Relaxed structures from a DFT study of an adatom of H on free-standing monolayer MoS2 (2H) under 4% biaxial tension

They can include metastable forms and reference structures, such as a clean host or a free molecule. Learned potentials proposed many of the starting structures, and made any amorphous part.

A slab (HMo36S72, charge +2, net moment 1 μB), relaxed in r2SCAN+rVV10:
109
Lattice="19.7951 0 0 -9.8976 17.1431 0 0 0 19" pbc="T T F"
S 6.603 1.907 7.348
S 9.898 1.906 7.346
S 13.191 1.907 7.348
S 8.25 4.764 7.346
S 11.545 4.764 7.347
S -3.305 7.621 7.348
S 3.304 7.621 7.348
S 6.602 7.619 7.347
S 9.897 7.618 7.346
S 13.193 7.619 7.347
S -4.951 10.474 7.347
S -1.651 10.473 7.347
S 1.65 10.473 7.347
S 4.951 10.474 7.346
S 8.249 10.472 7.347
S 11.545 10.472 7.347
S -6.599 13.326 7.349
S -3.302 13.333 7.347
S 0 13.332 7.347
S 3.302 13.333 7.347
S 6.599 13.326 7.349
S -1.651 16.192 7.346
S 1.651 16.192 7.347
S 0 1.904 7.429
S 3.314 1.913 7.355
S 16.481 1.914 7.355
S -1.666 4.769 7.355
S 1.665 4.769 7.355
S 4.956 4.765 7.353
S 14.839 4.766 7.354
S 0 7.613 7.352
S 9.897 13.324 7.354
S -8.249 16.172 7.356
S -4.954 16.192 7.352
S 4.954 16.193 7.352
S 8.249 16.172 7.356
Mo 3.296 0.001 8.872
Mo 6.599 0.002 8.865
Mo 9.897 0.001 8.862
Mo 13.195 0.002 8.865
Mo 16.499 0.001 8.872
Mo 1.71 2.891 8.889
Mo 4.964 2.859 8.873
Mo 8.251 2.86 8.864
Mo 11.543 2.86 8.864
Mo 14.83 2.859 8.873
Mo 18.085 2.891 8.89
Mo 0 5.71 8.872
Mo 3.309 5.726 8.873
Mo 6.606 5.718 8.866
Mo 9.897 5.715 8.863
Mo 13.189 5.718 8.867
Mo 16.485 5.726 8.873
Mo -1.653 8.57 8.865
Mo 1.653 8.57 8.865
Mo 4.953 8.572 8.864
Mo 8.249 8.57 8.864
Mo 11.545 8.57 8.864
Mo 14.841 8.572 8.865
Mo -3.301 11.427 8.863
Mo 0 11.426 8.862
Mo 3.301 11.427 8.863
Mo 6.599 11.423 8.865
Mo 9.897 11.419 8.867
Mo 13.195 11.423 8.865
Mo -4.951 14.282 8.865
Mo -1.651 14.286 8.862
Mo 1.651 14.286 8.862
Mo 4.951 14.282 8.865
Mo 8.242 14.27 8.874
Mo 11.552 14.27 8.874
Mo 9.898 17.073 8.89
S 0 1.904 10.296
S 3.334 1.906 10.397
S 6.612 1.904 10.385
S 9.897 1.905 10.38
S 13.183 1.905 10.385
S 16.462 1.907 10.397
S -1.669 4.79 10.397
S 1.669 4.789 10.397
S 4.964 4.77 10.387
S 8.252 4.763 10.382
S 11.542 4.764 10.382
S 14.831 4.77 10.388
S -3.307 7.63 10.386
S 0 7.62 10.382
S 3.306 7.63 10.385
S 6.603 7.621 10.382
S 9.897 7.618 10.381
S 13.192 7.621 10.382
S -4.95 10.475 10.381
S -1.651 10.476 10.379
S 1.65 10.476 10.379
S 4.949 10.475 10.38
S 8.247 10.47 10.382
S 11.547 10.47 10.383
S -6.592 13.32 10.386
S -3.3 13.332 10.379
S 0 13.333 10.376
S 3.299 13.332 10.379
S 6.592 13.321 10.386
S 9.897 13.315 10.388
S -8.233 16.159 10.398
S -4.948 16.189 10.382
S -1.649 16.19 10.379
S 1.649 16.19 10.379
S 4.947 16.189 10.382
S 8.233 16.159 10.398
H 0.002 1.904 11.654

A slab (HMo36S72, charge +1), relaxed in r2SCAN+rVV10:
109
Lattice="19.7951 0 0 -9.8976 17.1431 0 0 0 19" pbc="T T F"
S 0 1.904 7.427
S 3.317 1.913 7.358
S 6.607 1.907 7.354
S 9.898 1.906 7.352
S 13.19 1.907 7.355
S 16.479 1.913 7.36
S -1.666 4.773 7.359
S 1.667 4.773 7.359
S 4.959 4.767 7.359
S 8.252 4.765 7.352
S 11.545 4.765 7.353
S 14.838 4.767 7.36
S -3.305 7.624 7.355
S 0 7.617 7.358
S 3.306 7.625 7.354
S 6.603 7.621 7.353
S 9.898 7.619 7.353
S 13.193 7.62 7.353
S -4.95 10.475 7.353
S -1.65 10.475 7.353
S 1.651 10.476 7.353
S 4.95 10.476 7.353
S 8.249 10.472 7.353
S 11.547 10.472 7.354
S -6.596 13.325 7.355
S -3.3 13.333 7.353
S 0.001 13.333 7.353
S 3.301 13.333 7.353
S 6.597 13.326 7.355
S 9.898 13.322 7.36
S -8.246 16.17 7.359
S -4.951 16.191 7.358
S -1.649 16.191 7.353
S 1.651 16.191 7.353
S 4.952 16.192 7.358
S 8.247 16.171 7.36
Mo 3.298 0.001 8.877
Mo 6.602 0.002 8.873
Mo 9.898 0.001 8.872
Mo 13.195 0.002 8.874
Mo 16.498 0.001 8.878
Mo 1.711 2.892 8.891
Mo 4.966 2.859 8.879
Mo 8.253 2.86 8.872
Mo 11.544 2.86 8.873
Mo 14.83 2.859 8.88
Mo 18.086 2.892 8.892
Mo 0.001 5.712 8.877
Mo 3.31 5.728 8.879
Mo 6.607 5.719 8.874
Mo 9.898 5.716 8.872
Mo 13.189 5.719 8.875
Mo 16.486 5.727 8.88
Mo -1.652 8.573 8.874
Mo 1.653 8.573 8.873
Mo 4.954 8.574 8.872
Mo 8.25 8.57 8.872
Mo 11.546 8.57 8.873
Mo 14.842 8.573 8.873
Mo -3.3 11.428 8.872
Mo 0 11.428 8.872
Mo 3.3 11.428 8.872
Mo 6.599 11.423 8.873
Mo 9.898 11.419 8.875
Mo 13.197 11.423 8.873
Mo -4.949 14.282 8.874
Mo -1.65 14.286 8.872
Mo 1.651 14.286 8.872
Mo 4.95 14.282 8.874
Mo 8.242 14.27 8.88
Mo 11.554 14.27 8.88
Mo 9.898 17.073 8.892
S 0.001 1.905 10.291
S 3.334 1.907 10.402
S 6.613 1.905 10.394
S 9.898 1.905 10.391
S 13.183 1.905 10.395
S 16.463 1.907 10.403
S -1.668 4.79 10.403
S 1.67 4.789 10.402
S 4.965 4.77 10.395
S 8.253 4.764 10.392
S 11.542 4.764 10.393
S 14.832 4.771 10.396
S -3.306 7.631 10.395
S 0.001 7.621 10.391
S 3.307 7.631 10.394
S 6.603 7.622 10.393
S 9.898 7.619 10.392
S 13.192 7.622 10.393
S -4.949 10.476 10.392
S -1.649 10.477 10.391
S 1.65 10.477 10.391
S 4.95 10.476 10.392
S 8.248 10.47 10.393
S 11.548 10.47 10.393
S -6.591 13.321 10.395
S -3.298 13.332 10.391
S 0.001 13.333 10.389
S 3.299 13.332 10.391
S 6.592 13.321 10.395
S 9.898 13.316 10.396
S -8.233 16.16 10.403
S -4.946 16.189 10.391
S -1.648 16.19 10.39
S 1.649 16.19 10.391
S 4.947 16.189 10.391
S 8.234 16.16 10.403
H 0.002 1.906 11.648

A slab (HMo36S72, net moment 1 μB), relaxed in r2SCAN+rVV10:
109
Lattice="19.7951 0 0 -9.8976 17.1431 0 0 0 19" pbc="T T F"
S 0.018 1.922 7.37
S 3.309 1.912 7.371
S 6.603 1.906 7.365
S 9.895 1.907 7.365
S 13.186 1.91 7.372
S 16.479 1.919 7.368
S -1.651 4.763 7.369
S 1.656 4.77 7.364
S 4.953 4.764 7.365
S 8.248 4.762 7.365
S 11.543 4.762 7.365
S 14.841 4.769 7.366
S -3.3 7.619 7.363
S 0.001 7.62 7.363
S 3.299 7.619 7.363
S 6.599 7.613 7.366
S 9.898 7.614 7.365
S 13.196 7.617 7.364
S -4.947 10.474 7.364
S -1.649 10.476 7.362
S 1.649 10.475 7.363
S 4.945 10.466 7.365
S 8.246 10.463 7.372
S 11.55 10.466 7.368
S -6.596 13.331 7.368
S -3.297 13.332 7.363
S -0.001 13.333 7.363
S 3.297 13.333 7.369
S 6.592 13.308 7.371
S 9.905 13.31 7.371
S -8.225 16.195 7.371
S -4.939 16.193 7.367
S -1.649 16.191 7.364
S 1.64 16.191 7.365
S 4.927 16.198 7.368
S 8.248 16.19 7.44
Mo 0.068 0.04 8.896
Mo 3.318 0.005 8.888
Mo 6.605 0.002 8.881
Mo 9.894 0.002 8.882
Mo 13.177 0 8.888
Mo 16.426 0.04 8.897
Mo -1.653 2.86 8.886
Mo 1.663 2.876 8.887
Mo 4.958 2.861 8.883
Mo 8.248 2.858 8.882
Mo 11.539 2.861 8.884
Mo 14.836 2.873 8.888
Mo -3.302 5.719 8.882
Mo 0.004 5.718 8.881
Mo 3.303 5.719 8.882
Mo 6.6 5.713 8.882
Mo 9.896 5.713 8.882
Mo 13.192 5.716 8.882
Mo -4.948 8.57 8.88
Mo -1.65 8.571 8.879
Mo 1.65 8.571 8.88
Mo 4.946 8.565 8.882
Mo 8.248 8.561 8.884
Mo 11.548 8.564 8.882
Mo -6.594 11.424 8.882
Mo -3.297 11.427 8.879
Mo 0 11.428 8.879
Mo 3.298 11.422 8.882
Mo 6.587 11.407 8.888
Mo 9.902 11.409 8.889
Mo 8.247 14.206 8.897
Mo -8.241 14.281 8.885
Mo -4.943 14.284 8.881
Mo -1.649 14.285 8.88
Mo 1.643 14.285 8.882
Mo 4.945 14.287 8.885
S 8.248 16.191 10.281
S 0.02 1.936 10.405
S 3.314 1.915 10.401
S 6.604 1.906 10.399
S 9.893 1.907 10.4
S 13.181 1.913 10.401
S 16.477 1.933 10.409
S -1.651 4.768 10.396
S 1.657 4.776 10.401
S 4.954 4.765 10.399
S 8.248 4.761 10.399
S 11.543 4.764 10.4
S 14.84 4.776 10.401
S -3.299 7.621 10.398
S 0 7.621 10.397
S 3.297 7.619 10.399
S 6.597 7.612 10.4
S 9.899 7.613 10.4
S 13.197 7.618 10.398
S -4.945 10.474 10.397
S -1.649 10.476 10.396
S 1.647 10.474 10.397
S 4.939 10.462 10.402
S 8.245 10.458 10.402
S 11.556 10.462 10.4
S -6.592 13.329 10.398
S -3.296 13.33 10.397
S -0.002 13.331 10.397
S 3.293 13.331 10.396
S 6.581 13.3 10.406
S 9.916 13.302 10.406
S -8.212 16.19 10.405
S -4.933 16.19 10.399
S -1.649 16.19 10.398
S 1.634 16.188 10.401
S 4.914 16.192 10.409
H 8.246 16.196 11.638

A slab (HMo36S72, net moment 1 μB), relaxed in r2SCAN+rVV10:
109
Lattice="19.7951 0 0 -9.8976 17.1431 0 0 0 19" pbc="T T F"
S 3.344 1.881 7.38
S 6.616 1.897 7.397
S 9.903 1.902 7.403
S 13.195 1.905 7.413
S 16.495 1.909 7.441
S 1.652 4.812 7.38
S 4.959 4.767 7.394
S 8.256 4.763 7.399
S 11.552 4.763 7.41
S 14.848 4.763 7.428
S -3.3 7.615 7.427
S -0.008 7.619 7.421
S 3.302 7.638 7.397
S 6.604 7.625 7.399
S 9.902 7.621 7.407
S 13.199 7.619 7.418
S -4.95 10.475 7.421
S -1.653 10.475 7.417
S 1.646 10.479 7.408
S 4.949 10.481 7.403
S 8.252 10.478 7.41
S 11.549 10.477 7.417
S -6.602 13.334 7.427
S -3.301 13.33 7.417
S -0.003 13.331 7.41
S 3.297 13.333 7.407
S 6.598 13.331 7.412
S 9.9 13.333 7.427
S -4.952 16.183 7.421
S -1.649 16.185 7.408
S 1.649 16.188 7.407
S 4.948 16.19 7.415
S 8.252 16.187 7.44
S 0.001 1.905 7.519
S -1.658 4.748 7.451
S -8.263 16.19 7.45
Mo 1.743 2.91 8.85
Mo 6.605 -0.002 8.926
Mo 4.973 2.854 8.91
Mo 8.255 2.856 8.918
Mo 11.544 2.856 8.927
Mo 14.829 2.856 8.944
Mo -0.003 5.722 8.949
Mo 3.309 5.736 8.91
Mo 6.605 5.718 8.913
Mo 9.899 5.714 8.923
Mo 13.193 5.715 8.937
Mo -4.951 8.572 8.94
Mo -1.651 8.576 8.94
Mo 1.652 8.577 8.927
Mo 4.952 8.577 8.918
Mo 8.249 8.572 8.923
Mo 11.547 8.571 8.932
Mo -6.599 11.426 8.939
Mo -3.299 11.428 8.937
Mo 0 11.429 8.93
Mo 3.298 11.429 8.924
Mo 6.596 11.425 8.926
Mo 9.897 11.424 8.936
Mo -4.945 14.282 8.939
Mo -1.649 14.284 8.93
Mo 1.648 14.284 8.926
Mo 4.943 14.281 8.929
Mo 8.239 14.27 8.944
Mo -6.593 17.135 8.948
Mo 0.001 17.141 8.924
Mo 3.293 17.14 8.93
Mo 6.585 17.135 8.945
Mo 18.102 2.859 8.998
Mo 16.491 5.716 8.955
Mo 11.547 14.279 8.954
Mo 9.879 17.103 8.997
S 3.318 1.922 10.426
S 6.61 1.908 10.438
S 9.895 1.903 10.441
S 1.674 4.768 10.426
S 4.957 4.766 10.423
S 8.248 4.762 10.435
S 11.539 4.761 10.446
S 3.308 7.627 10.438
S 6.599 7.618 10.435
S 9.894 7.617 10.443
S 1.652 10.478 10.445
S 4.947 10.474 10.441
S 8.244 10.469 10.446
S 0.001 13.334 10.447
S 3.294 13.33 10.445
S -1.646 16.191 10.445
S 1.644 16.187 10.445
S 13.177 1.899 10.452
S 16.443 1.896 10.475
S -1.653 4.785 10.482
S 14.831 4.764 10.463
S -3.302 7.628 10.462
S 0.006 7.63 10.455
S 13.191 7.62 10.454
S -4.948 10.476 10.456
S -1.647 10.481 10.455
S 11.545 10.471 10.454
S -6.592 13.326 10.462
S -3.293 13.333 10.455
S 6.584 13.318 10.451
S 9.892 13.318 10.462
S 8.214 16.148 10.474
S -8.229 16.174 10.481
S -4.936 16.189 10.455
S 4.933 16.18 10.453
S -0.151 1.816 10.63
H 18.821 1.34 11.62

A slab (HMo36S72, net moment 1 μB), relaxed in r2SCAN+rVV10:
109
Lattice="19.7951 0 0 -9.8976 17.1431 0 0 0 19" pbc="T T F"
S -8.195 16.16 7.739
S 8.196 16.16 7.739
S 3.288 1.921 7.819
S 6.596 1.907 7.789
S 9.898 1.905 7.781
S 13.201 1.907 7.789
S 16.509 1.921 7.819
S -1.65 4.752 7.814
S 1.652 4.752 7.813
S 4.95 4.757 7.789
S 8.248 4.758 7.777
S 11.548 4.758 7.777
S 14.846 4.757 7.789
S -3.298 7.62 7.773
S 0.001 7.613 7.783
S 3.3 7.62 7.773
S 6.599 7.613 7.769
S 9.898 7.612 7.767
S 13.198 7.613 7.769
S -4.943 10.472 7.762
S -1.647 10.475 7.768
S 1.648 10.475 7.768
S 4.944 10.472 7.762
S 8.246 10.467 7.758
S 11.551 10.467 7.758
S -6.581 13.319 7.756
S -3.293 13.334 7.768
S 0.001 13.335 7.77
S 3.294 13.334 7.768
S 6.582 13.319 7.756
S 9.898 13.32 7.753
S -4.94 16.197 7.782
S -1.647 16.193 7.777
S 1.648 16.192 7.777
S 4.941 16.197 7.782
S 0.001 1.906 7.904
Mo 9.898 17.027 9.194
Mo 3.316 0 9.31
Mo 16.48 0 9.31
Mo 4.956 2.86 9.319
Mo 8.251 2.858 9.3
Mo 11.546 2.858 9.3
Mo 14.841 2.86 9.319
Mo -3.309 5.731 9.307
Mo 0.001 5.726 9.318
Mo 3.311 5.731 9.306
Mo 6.603 5.716 9.296
Mo 9.898 5.714 9.292
Mo 13.194 5.716 9.296
Mo -4.95 8.574 9.286
Mo -1.65 8.577 9.292
Mo 1.652 8.577 9.292
Mo 4.951 8.574 9.286
Mo 8.249 8.569 9.282
Mo 11.548 8.569 9.282
Mo -6.593 11.421 9.277
Mo -3.296 11.428 9.284
Mo 0.001 11.429 9.287
Mo 3.298 11.428 9.284
Mo 6.594 11.421 9.277
Mo 9.898 11.419 9.272
Mo -8.231 14.263 9.269
Mo -4.943 14.28 9.287
Mo -1.647 14.284 9.29
Mo 1.648 14.284 9.29
Mo 4.944 14.28 9.286
Mo 8.233 14.263 9.268
Mo -3.29 17.14 9.3
Mo 0.001 17.141 9.298
Mo 3.292 17.14 9.3
Mo 1.683 2.887 9.38
Mo 18.114 2.887 9.38
S 6.612 1.901 10.824
S 9.898 1.903 10.817
S 13.185 1.901 10.824
S -1.681 4.827 10.847
S 1.683 4.828 10.847
S 4.962 4.775 10.825
S 8.253 4.766 10.814
S 11.544 4.765 10.814
S 14.834 4.775 10.825
S -3.307 7.64 10.813
S 0.001 7.64 10.818
S 3.308 7.64 10.813
S 6.603 7.626 10.806
S 9.898 7.622 10.803
S 13.194 7.626 10.806
S -4.948 10.477 10.801
S -1.649 10.482 10.806
S 1.651 10.482 10.806
S 4.95 10.477 10.801
S 8.25 10.474 10.794
S 11.547 10.474 10.795
S -6.594 13.319 10.797
S -3.297 13.328 10.805
S 0.001 13.33 10.808
S 3.298 13.328 10.805
S 6.596 13.319 10.797
S 9.898 13.323 10.781
S -8.246 16.165 10.782
S -4.935 16.178 10.816
S -1.644 16.184 10.816
S 1.645 16.184 10.816
S 4.937 16.177 10.816
S 8.247 16.165 10.782
S 3.33 1.894 10.851
S 16.466 1.894 10.851
S 0.001 2.297 11.154
H 0.002 0.937 11.261

A slab (HMo36S72, charge +1), relaxed in HSE06:
109
Lattice="19.6581 0 0 -9.829 17.0244 0 0 0 19" pbc="T T F"
S 0 1.892 7.443
S 3.293 1.901 7.372
S 6.559 1.895 7.363
S 9.829 1.894 7.359
S 13.098 1.894 7.362
S 16.366 1.901 7.372
S -1.654 4.738 7.372
S 1.655 4.739 7.373
S 4.923 4.734 7.371
S 8.193 4.732 7.361
S 11.465 4.732 7.36
S 14.736 4.733 7.369
S -3.281 7.571 7.361
S 0.001 7.561 7.366
S 3.282 7.571 7.362
S 6.556 7.567 7.36
S 9.829 7.566 7.359
S 13.102 7.567 7.359
S -4.916 10.403 7.357
S -1.638 10.402 7.356
S 1.639 10.402 7.357
S 4.916 10.403 7.358
S 8.192 10.4 7.359
S 11.466 10.4 7.358
S -6.551 13.235 7.36
S -3.278 13.242 7.356
S 0 13.241 7.356
S 3.278 13.241 7.357
S 6.551 13.234 7.361
S 9.829 13.232 7.368
S -8.19 16.06 7.371
S -4.918 16.082 7.367
S -1.639 16.081 7.358
S 1.639 16.08 7.358
S 4.918 16.081 7.366
S 8.191 16.06 7.371
Mo 3.275 0.001 8.881
Mo 6.556 0.002 8.872
Mo 9.829 0 8.868
Mo 13.102 0.002 8.871
Mo 16.384 0.001 8.88
Mo 4.932 2.839 8.882
Mo 8.195 2.84 8.872
Mo 11.463 2.84 8.871
Mo 14.727 2.838 8.881
Mo 1.698 2.872 8.899
Mo 17.961 2.872 8.899
Mo -3.285 5.689 8.88
Mo 0 5.673 8.881
Mo 3.286 5.689 8.882
Mo 6.561 5.679 8.875
Mo 9.829 5.676 8.871
Mo 13.098 5.679 8.873
Mo -1.641 8.514 8.871
Mo 1.642 8.514 8.871
Mo 4.919 8.515 8.871
Mo 8.192 8.512 8.87
Mo 11.466 8.512 8.869
Mo 14.74 8.515 8.869
Mo -3.276 11.349 8.866
Mo 0 11.349 8.866
Mo 3.277 11.349 8.867
Mo 6.553 11.345 8.87
Mo 9.829 11.341 8.872
Mo 13.106 11.345 8.869
Mo -8.183 14.172 8.879
Mo -4.914 14.183 8.871
Mo -1.639 14.187 8.866
Mo 1.639 14.187 8.866
Mo 4.915 14.183 8.871
Mo 8.183 14.172 8.88
Mo 9.829 16.956 8.897
S 0 1.891 10.291
S 3.314 1.893 10.399
S 6.569 1.89 10.387
S 9.829 1.891 10.381
S 13.089 1.89 10.386
S 16.344 1.893 10.398
S 4.931 4.739 10.389
S 8.197 4.732 10.384
S 11.462 4.732 10.383
S 14.728 4.738 10.388
S -1.658 4.761 10.398
S 1.658 4.761 10.399
S -3.284 7.581 10.385
S 0 7.572 10.382
S 3.284 7.582 10.386
S 6.558 7.571 10.383
S 9.83 7.567 10.381
S 13.101 7.57 10.382
S -4.914 10.404 10.379
S -1.638 10.406 10.378
S 1.638 10.407 10.378
S 4.915 10.405 10.38
S 8.191 10.398 10.382
S 11.468 10.398 10.381
S -6.544 13.227 10.384
S -3.274 13.24 10.378
S 0 13.241 10.375
S 3.274 13.24 10.378
S 6.544 13.228 10.385
S 9.829 13.222 10.386
S -8.174 16.045 10.398
S 8.174 16.045 10.398
S -4.91 16.075 10.382
S -1.636 16.077 10.379
S 1.636 16.077 10.379
S 4.91 16.076 10.382
H 0.002 1.89 11.644

A slab (HMo36S72, net moment 1 μB), relaxed in HSE06:
109
Lattice="19.6581 0 0 -9.829 17.0244 0 0 0 19" pbc="T T F"
S 0.019 1.912 7.384
S 3.286 1.901 7.383
S 6.557 1.893 7.377
S 9.827 1.895 7.376
S 13.095 1.898 7.384
S 16.363 1.908 7.38
S -1.64 4.731 7.381
S 1.645 4.74 7.376
S 4.919 4.732 7.377
S 8.19 4.729 7.376
S 11.463 4.73 7.376
S 14.738 4.739 7.377
S -3.277 7.568 7.374
S 0 7.568 7.375
S 3.275 7.568 7.374
S 6.553 7.561 7.377
S 9.83 7.562 7.376
S 13.105 7.565 7.375
S -4.912 10.403 7.375
S -1.638 10.404 7.374
S 1.637 10.403 7.375
S 4.908 10.393 7.375
S 8.187 10.391 7.382
S 11.471 10.393 7.379
S -6.549 13.239 7.38
S -3.274 13.24 7.376
S -0.001 13.241 7.375
S 3.273 13.242 7.381
S 6.545 13.214 7.382
S 9.837 13.217 7.383
S -8.167 16.084 7.385
S -4.904 16.082 7.38
S -1.637 16.08 7.376
S 1.628 16.079 7.377
S 4.892 16.088 7.38
S 8.19 16.079 7.455
Mo 0.068 0.043 8.901
Mo 3.296 0.007 8.892
Mo 6.561 0.002 8.886
Mo 9.825 0.003 8.885
Mo 13.085 -0.001 8.891
Mo 16.31 0.042 8.901
Mo 4.924 2.842 8.887
Mo 8.191 2.839 8.885
Mo 11.459 2.843 8.887
Mo 18.014 2.842 8.889
Mo 1.652 2.861 8.892
Mo 14.734 2.856 8.891
Mo -3.28 5.682 8.885
Mo 0.004 5.68 8.885
Mo 3.28 5.682 8.885
Mo 6.555 5.674 8.885
Mo 9.828 5.674 8.885
Mo 13.101 5.677 8.885
Mo -4.914 8.512 8.883
Mo -1.639 8.513 8.883
Mo 1.637 8.513 8.883
Mo 4.911 8.506 8.885
Mo 8.191 8.502 8.886
Mo 11.469 8.504 8.885
Mo -6.547 11.345 8.885
Mo -3.274 11.348 8.883
Mo -0.001 11.35 8.883
Mo 3.274 11.344 8.885
Mo 6.539 11.327 8.89
Mo 9.834 11.33 8.891
Mo 8.188 14.105 8.9
Mo -8.182 14.181 8.89
Mo -4.908 14.185 8.886
Mo -1.637 14.187 8.884
Mo 1.63 14.187 8.885
Mo 4.91 14.19 8.889
S 8.189 16.078 10.275
S 0.021 1.928 10.401
S 3.291 1.904 10.397
S 6.559 1.893 10.395
S 9.825 1.895 10.395
S 13.09 1.901 10.395
S 16.361 1.924 10.405
S -1.64 4.737 10.391
S 1.646 4.747 10.397
S 4.919 4.734 10.394
S 8.19 4.73 10.394
S 11.463 4.732 10.395
S 14.738 4.746 10.396
S -3.276 7.57 10.393
S 0 7.57 10.392
S 3.274 7.568 10.394
S 6.552 7.56 10.394
S 9.831 7.561 10.394
S 13.106 7.566 10.393
S -4.91 10.402 10.392
S -1.638 10.404 10.391
S 1.635 10.402 10.392
S 4.903 10.389 10.397
S 8.187 10.385 10.396
S 11.476 10.389 10.394
S -6.545 13.236 10.393
S -3.272 13.238 10.392
S -0.002 13.24 10.393
S 3.27 13.239 10.391
S 6.532 13.205 10.4
S 9.849 13.208 10.401
S -8.152 16.078 10.401
S -4.897 16.079 10.395
S -1.637 16.079 10.394
S 1.622 16.076 10.397
S 4.877 16.081 10.404
H 8.18 16.08 11.626

A slab (HMo36S72, net moment 1 μB), relaxed in HSE06:
109
Lattice="19.6581 0 0 -9.829 17.0244 0 0 0 19" pbc="T T F"
S 3.325 1.862 7.385
S 6.572 1.881 7.403
S 9.834 1.887 7.411
S 13.103 1.891 7.421
S 16.38 1.897 7.448
S 4.924 4.734 7.4
S 8.199 4.729 7.407
S 11.471 4.73 7.418
S 14.744 4.731 7.436
S 1.637 4.786 7.386
S -3.279 7.564 7.436
S -0.01 7.568 7.43
S 3.277 7.588 7.404
S 6.557 7.572 7.407
S 9.833 7.568 7.416
S 13.106 7.566 7.426
S -4.916 10.402 7.429
S -1.643 10.403 7.426
S 1.633 10.407 7.417
S 4.913 10.41 7.411
S 8.193 10.405 7.418
S 11.468 10.404 7.425
S -6.556 13.24 7.435
S -3.279 13.237 7.425
S -0.003 13.239 7.419
S 3.273 13.241 7.415
S 6.55 13.239 7.42
S 9.831 13.24 7.434
S -4.918 16.068 7.429
S -1.638 16.072 7.416
S 1.637 16.076 7.415
S 4.913 16.077 7.423
S 8.194 16.074 7.447
S 0.001 1.892 7.523
S -1.649 4.717 7.46
S -8.207 16.075 7.459
Mo 1.734 2.893 8.845
Mo 4.94 2.833 8.906
Mo 8.198 2.835 8.917
Mo 11.463 2.836 8.927
Mo 14.724 2.836 8.944
Mo -0.008 5.684 8.949
Mo 3.285 5.699 8.907
Mo 6.559 5.678 8.911
Mo 9.829 5.674 8.923
Mo 13.1 5.676 8.937
Mo -1.641 8.518 8.94
Mo 1.639 8.519 8.927
Mo 4.917 8.519 8.917
Mo 8.191 8.512 8.922
Mo 11.466 8.511 8.932
Mo 14.74 8.512 8.94
Mo -3.277 11.349 8.937
Mo 6.549 11.346 8.926
Mo 9.828 11.344 8.936
Mo 13.104 11.346 8.939
Mo -0.002 11.35 8.931
Mo 3.274 11.351 8.924
Mo -4.911 14.181 8.939
Mo -1.638 14.185 8.93
Mo 1.636 14.185 8.926
Mo 4.908 14.182 8.929
Mo 8.18 14.171 8.943
Mo -6.548 17.012 8.948
Mo -3.27 17.022 8.926
Mo 0 17.021 8.924
Mo 3.269 17.021 8.929
Mo 6.538 17.016 8.944
Mo 17.975 2.841 8.998
Mo 16.375 5.679 8.955
Mo 11.467 14.179 8.953
Mo 9.81 16.983 8.996
S 3.297 1.909 10.415
S 6.564 1.894 10.429
S 9.826 1.89 10.433
S 13.085 1.886 10.443
S 1.664 4.738 10.416
S 4.921 4.732 10.412
S 8.189 4.729 10.426
S 11.458 4.727 10.438
S 0.004 7.58 10.448
S 3.285 7.574 10.429
S 6.552 7.564 10.426
S 9.824 7.563 10.435
S 13.098 7.567 10.446
S -4.916 10.403 10.448
S -1.637 10.409 10.447
S 1.64 10.406 10.438
S 4.912 10.402 10.433
S 8.185 10.397 10.438
S 11.464 10.398 10.445
S -3.271 13.24 10.447
S 0.001 13.241 10.439
S 3.271 13.238 10.437
S 6.538 13.226 10.442
S -4.901 16.075 10.446
S -1.635 16.078 10.437
S 1.632 16.075 10.437
S 4.898 16.068 10.444
S 16.327 1.882 10.465
S 14.726 4.731 10.455
S -1.644 4.755 10.473
S -3.281 7.577 10.454
S -6.546 13.232 10.453
S 9.822 13.225 10.453
S 8.155 16.035 10.464
S -8.171 16.06 10.471
S -0.159 1.799 10.625
H 18.685 1.327 11.615
